Relaxed crystal structures

Na2BrCl (R-3m), relaxed in r2SCAN:
{"group": "R-3m", "cell": {"a": 4.087, "c": 20.021}, "sites": [["Na", "6c", 0, 0, 0.2457], ["Br", "3a", 0, 0, 0], ["Cl", "3b", 0, 0, 0.5]]}

KNaCl2 (R-3m), relaxed in r2SCAN:
{"group": "R-3m", "cell": {"a": 4.184, "c": 20.836}, "sites": [["K", "3a", 0, 0, 0], ["Na", "3b", 0, 0, 0.5], ["Cl", "6c", 0, 0, 0.2407]]}

KNaCl2 (R-3m), relaxed in r2SCAN:
{"group": "R-3m", "cell": {"a": 4.189, "c": 41.631}, "sites": [["K", "6c", 0, 0, 0.3795], ["Na", "6c", 0, 0, 0.1296], ["Cl", "3a", 0, 0, 0], ["Cl", "3b", 0, 0, 0.5], ["Cl", "6c", 0, 0, 0.2408]]}

RbKCl2 (R-3m), relaxed in r2SCAN:
{"group": "R-3m", "cell": {"a": 4.557, "c": 22.397}, "sites": [["Rb", "3a", 0, 0, 0], ["K", "3b", 0, 0, 0.5], ["Cl", "6c", 0, 0, 0.2456]]}

K2BrCl (R-3m), relaxed in r2SCAN:
{"group": "R-3m", "cell": {"a": 4.559, "c": 22.362}, "sites": [["K", "6c", 0, 0, 0.246], ["Br", "3a", 0, 0, 0], ["Cl", "3b", 0, 0, 0.5]]}
